Relaxed point defects in Te7Sb2Si3Ca16 (Pm)

Each is one defect in a periodic cell, named by the atoms that it adds and removes. Nearby atoms may have rearranged, and its site needn't be the most stable one. Unless it was free, the lattice is the bulk crystal's, which may come from another functional.

One Te vacancy (Ca48Sb6Si9Te20), relaxed in r2SCAN+rVV10:
83
Lattice="12.6473 0 0.0222 0 13.9861 0 12.6727 13.9861 14.8531" pbc="T T T"
Te 1.364 2.33 1.447
Te 1.39 6.964 1.441
Te 1.39 11.682 1.441
Sb 5.442 9.323 1.649
Ca 11.748 4.644 1.712
Ca 11.814 9.323 1.67
Ca 11.748 14.003 1.712
Sb 5.55 4.605 1.966
Te 9.639 7.033 2.043
Te 9.639 11.614 2.043
Sb 5.55 14.041 1.966
Ca 7.454 16.316 2.6
Ca 6.662 7.076 3.141
Ca 6.662 11.571 3.141
Ca 2.8 4.641 3.234
Ca 2.848 9.323 3.176
Ca 2.8 14.006 3.234
Ca 12.868 16.316 4.447
Ca 12.965 7.011 4.468
Ca 12.965 11.635 4.468
Ca 9.405 4.821 4.593
Ca 9.39 9.323 4.583
Ca 9.405 13.825 4.593
Te 16.067 7.005 5.35
Te 16.067 11.641 5.35
Te 15.929 16.316 5.443
Si 12.023 9.323 5.618
Si 12.036 13.959 5.604
Si 12.036 18.673 5.604
Ca 5.642 14.076 5.695
Sb 7.861 16.316 5.719
Ca 5.642 18.556 5.695
Sb 7.74 7.017 6.006
Ca 5.607 9.323 5.973
Sb 7.74 11.629 6.006
Ca 10.967 7.02 7.441
Ca 10.967 11.626 7.441
Ca 10.953 16.316 7.391
Ca 14.377 9.323 7.473
Ca 14.379 14.004 7.457
Ca 14.379 18.628 7.457
Ca 19.841 16.316 8.708
Te 17.584 14.025 8.869
Te 17.584 18.607 8.869
Te 17.512 9.323 8.966
Ca 19.786 11.663 9.018
Ca 19.786 20.969 9.018
Si 13.398 11.672 9.319
Si 13.37 16.316 9.296
Si 13.398 20.961 9.319
Te 9.306 9.323 9.534
Te 9.233 14.029 9.581
Te 9.233 18.603 9.581
Ca 12.326 13.999 10.403
Ca 15.951 16.316 10.419
Ca 12.326 18.633 10.403
Ca 12.408 23.309 10.437
Ca 15.99 11.717 10.475
Ca 15.99 20.916 10.475
Ca 22.312 11.638 11.773
Ca 18.894 14.122 11.799
Ca 18.894 18.51 11.799
Ca 22.312 20.994 11.773
Ca 18.699 23.309 11.837
Ca 22.274 16.316 11.896
Te 15.695 14.023 12.79
Te 15.695 18.609 12.79
Te 15.612 23.309 12.776
Si 19.71 20.959 12.944
Si 19.71 25.659 12.944
Ca 13.477 16.316 13.19
Ca 13.477 20.96 13.188
Ca 13.477 25.658 13.188
Te 23.921 13.974 13.449
Si 19.838 16.316 13.371
Te 23.921 18.658 13.449
Te 23.914 23.309 13.433
Ca 17.246 20.874 14.677
Ca 20.749 23.309 14.731
Ca 17.246 25.744 14.677
Ca 17.25 16.316 14.807
Ca 20.765 18.861 14.781
Ca 20.765 27.757 14.781
